Relaxed structures: Fm-3m SrTe(100) on P63mc CdS(10-10)

6 cells of SrTe(100) on 5 of CdS(10-10), with [001] along [0001]; the film is strained by +3.5% and +1.2% in the plane and −0.5% along its normal. The learned potential PET-MAD placed the film on the substrate, for up to three pairs of terminations. DFT then relaxed up to 6 Å on each side of the interface, with the rest of the substrate held and the rest of the film rigid, and the same atoms of each slab alone.

The interface (60 Cd, 60 S, 36 Sr and 36 Te atoms), relaxed in r2SCAN+rVV10:
192
Lattice="0 6.7608 0 -20.7462 0 0 0 0 51.84" pbc="T T F"
S -18.672 4.019 6.684
S -14.522 4.019 6.684
S -10.373 4.019 6.684
S -6.224 4.019 6.684
S -2.075 4.019 6.684
Cd -18.668 6.305 7.436
Cd -14.519 6.305 7.436
Cd -10.37 6.305 7.436
Cd -6.221 6.305 7.436
Cd -2.071 6.305 7.436
Cd -16.597 3.365 7.924
Cd -12.447 3.365 7.924
Cd -8.298 3.365 7.924
Cd -4.149 3.365 7.924
Cd 0 3.365 7.924
S -16.595 0.775 8.073
S -12.446 0.775 8.073
S -8.297 0.775 8.073
S -4.147 0.775 8.073
S 0.002 0.775 8.073
S -16.597 4.176 10.39
S -12.448 4.176 10.39
S -8.298 4.176 10.39
S -4.149 4.176 10.39
S 0 4.176 10.39
Cd -16.597 6.713 10.492
Cd -12.448 6.713 10.492
Cd -8.298 6.713 10.492
Cd -4.149 6.713 10.492
Cd 0 6.713 10.492
S -18.672 0.842 11.616
S -14.522 0.842 11.616
S -10.373 0.842 11.616
S -6.224 0.842 11.616
S -2.075 0.842 11.616
Cd -18.672 3.383 11.616
Cd -14.522 3.383 11.616
Cd -10.373 3.383 11.616
Cd -6.224 3.383 11.616
Cd -2.075 3.383 11.616
Cd -18.672 0.003 14.012
Cd -14.522 0.003 14.012
Cd -10.373 0.003 14.012
Cd -6.224 0.003 14.012
Cd -2.075 0.003 14.012
S -18.672 4.223 14.012
S -14.522 4.223 14.012
S -10.373 4.223 14.012
S -6.224 4.223 14.012
S -2.075 4.223 14.012
S -16.597 0.842 15.21
S -12.448 0.842 15.21
S -8.299 0.842 15.21
S -4.149 0.842 15.21
S 0 0.842 15.21
Cd -16.597 3.383 15.21
Cd -12.448 3.383 15.21
Cd -8.299 3.383 15.21
Cd -4.149 3.383 15.21
Cd 0 3.383 15.21
Cd -16.597 0.003 17.605
Cd -12.448 0.003 17.605
Cd -8.299 0.003 17.605
Cd -4.149 0.003 17.605
Cd 0 0.003 17.605
S -16.597 4.223 17.605
S -12.448 4.223 17.605
S -8.299 4.223 17.605
S -4.149 4.223 17.605
S 0 4.223 17.605
S -18.672 0.842 18.803
S -14.522 0.842 18.803
S -10.373 0.842 18.803
S -6.224 0.842 18.803
S -2.075 0.842 18.803
Cd -18.672 3.383 18.803
Cd -14.522 3.383 18.803
Cd -10.373 3.383 18.803
Cd -6.224 3.383 18.803
Cd -2.075 3.383 18.803
Cd -18.672 0.003 21.198
Cd -14.522 0.003 21.198
Cd -10.373 0.003 21.198
Cd -6.224 0.003 21.198
Cd -2.075 0.003 21.198
S -18.672 4.223 21.198
S -14.522 4.223 21.198
S -10.373 4.223 21.198
S -6.224 4.223 21.198
S -2.075 4.223 21.198
S -16.588 0.859 22.328
S -12.443 0.9 22.347
S -4.154 0.9 22.347
S -0.009 0.859 22.328
S -8.299 0.753 22.418
Cd -8.299 3.315 22.434
Cd -20.744 3.388 22.385
Cd -16.6 3.388 22.385
Cd -12.454 3.439 22.403
Cd -4.143 3.438 22.403
Cd -16.483 0.066 24.728
Cd -0.112 0.066 24.728
S -20.617 4.254 24.75
S -16.725 4.254 24.749
Cd -8.298 6.421 24.739
Cd -12.445 0.248 24.777
Cd -4.15 0.247 24.776
S -12.379 4.401 24.782
S -4.217 4.4 24.782
S -8.298 3.874 24.939
S -18.671 0.507 25.832
S -14.518 1.189 25.879
S -2.078 1.189 25.879
Cd -18.671 3.013 25.889
Cd -10.56 3.054 25.937
Cd -6.036 3.053 25.938
Cd -14.544 3.769 25.879
Cd -2.051 3.769 25.878
S -10.277 0.54 26.027
S -6.319 0.539 26.026
Sr -8.299 1.891 28.541
Te -15.147 5.208 28.459
Te -1.451 5.208 28.458
Sr -18.673 5.804 28.466
Sr -11.6 5.826 28.478
Sr -4.998 5.827 28.477
Sr -15.189 1.858 28.67
Sr -1.407 1.859 28.67
Te -11.752 2.499 28.65
Te -4.846 2.499 28.651
Te -8.299 5.296 28.697
Te -18.672 2.499 28.752
Te -18.672 5.649 31.841
Te -15.202 2.076 31.917
Te -8.299 2.118 31.889
Te -1.396 2.076 31.917
Sr -11.71 2.258 31.918
Sr -4.888 2.258 31.918
Sr -15.183 5.451 31.864
Sr -8.299 5.508 31.91
Sr -1.415 5.452 31.864
Te -11.775 5.649 31.858
Te -4.823 5.649 31.858
Sr -18.672 2.248 31.963
Te -18.673 2.18 35.205
Sr -15.215 2.18 35.205
Te -11.757 2.18 35.205
Sr -8.3 2.18 35.205
Te -4.842 2.18 35.205
Sr -1.384 2.18 35.205
Sr -18.673 5.561 35.205
Te -15.215 5.561 35.205
Sr -11.757 5.561 35.205
Te -8.3 5.561 35.205
Sr -4.842 5.561 35.205
Te -1.384 5.561 35.205
Sr -18.673 2.18 38.527
Te -15.215 2.18 38.527
Sr -11.757 2.18 38.527
Te -8.3 2.18 38.527
Sr -4.842 2.18 38.527
Te -1.384 2.18 38.527
Te -18.673 5.561 38.527
Sr -15.215 5.561 38.527
Te -11.757 5.561 38.527
Sr -8.3 5.561 38.527
Te -4.842 5.561 38.527
Sr -1.384 5.561 38.527
Te -18.67 2.185 41.815
Te -11.755 2.185 41.815
Te -4.839 2.185 41.815
Te -15.212 5.566 41.815
Te -8.297 5.566 41.815
Te -1.382 5.566 41.815
Sr -15.205 2.185 41.856
Sr -8.29 2.185 41.856
Sr -1.375 2.185 41.856
Sr -18.663 5.566 41.856
Sr -11.748 5.566 41.856
Sr -4.832 5.566 41.856
Sr -18.668 2.184 45.051
Sr -11.753 2.184 45.051
Sr -4.838 2.184 45.051
Sr -15.211 5.564 45.051
Sr -8.295 5.564 45.051
Sr -1.38 5.564 45.051
Te -15.212 2.186 45.173
Te -8.297 2.186 45.173
Te -1.382 2.186 45.173
Te -18.67 5.566 45.173
Te -11.755 5.566 45.173
Te -4.839 5.566 45.173

The strained slab of Fm-3m SrTe(100) alone (36 Sr and 36 Te atoms), relaxed in r2SCAN+rVV10:
72
Lattice="0 6.7608 0 -20.7462 0 0 0 0 30.24" pbc="T T F"
Te -18.672 2.191 6.813
Te -11.757 2.191 6.813
Te -4.841 2.191 6.813
Te -15.214 5.572 6.813
Te -8.299 5.572 6.813
Te -1.384 5.572 6.813
Sr -15.213 2.189 6.936
Sr -8.298 2.189 6.936
Sr -1.382 2.189 6.936
Sr -18.671 5.569 6.936
Sr -11.755 5.569 6.936
Sr -4.84 5.569 6.936
Sr -18.672 2.188 10.13
Sr -11.757 2.188 10.13
Sr -4.841 2.188 10.13
Sr -15.214 5.568 10.13
Sr -8.299 5.568 10.13
Sr -1.383 5.568 10.13
Te -15.214 2.19 10.17
Te -8.299 2.19 10.17
Te -1.384 2.19 10.17
Te -18.672 5.57 10.17
Te -11.757 5.57 10.17
Te -4.841 5.57 10.17
Te -18.674 2.186 13.458
Sr -15.217 2.186 13.458
Te -11.759 2.186 13.458
Sr -8.301 2.186 13.458
Te -4.844 2.186 13.458
Sr -1.386 2.186 13.458
Sr -18.674 5.567 13.458
Te -15.217 5.567 13.458
Sr -11.759 5.567 13.458
Te -8.301 5.567 13.458
Sr -4.844 5.567 13.458
Te -1.386 5.567 13.458
Sr -18.674 2.186 16.78
Te -15.217 2.186 16.78
Sr -11.759 2.186 16.78
Te -8.301 2.186 16.78
Sr -4.844 2.186 16.78
Te -1.386 2.186 16.78
Te -18.674 5.567 16.78
Sr -15.217 5.567 16.78
Te -11.759 5.567 16.78
Sr -8.301 5.567 16.78
Te -4.844 5.567 16.78
Sr -1.386 5.567 16.78
Te -18.672 2.191 20.068
Sr -15.207 2.191 20.11
Te -11.757 2.191 20.068
Sr -8.292 2.191 20.11
Te -4.841 2.191 20.068
Sr -1.377 2.191 20.11
Sr -18.665 5.572 20.11
Te -15.214 5.572 20.068
Sr -11.75 5.572 20.11
Te -8.299 5.572 20.068
Sr -4.834 5.572 20.11
Te -1.383 5.572 20.068
Sr -18.67 2.19 23.304
Sr -11.755 2.19 23.304
Sr -4.839 2.19 23.304
Sr -15.212 5.57 23.304
Sr -8.297 5.57 23.304
Sr -1.382 5.57 23.304
Te -15.214 2.192 23.427
Te -8.299 2.192 23.427
Te -1.384 2.192 23.427
Te -18.672 5.572 23.427
Te -11.757 5.572 23.427
Te -4.841 5.572 23.427
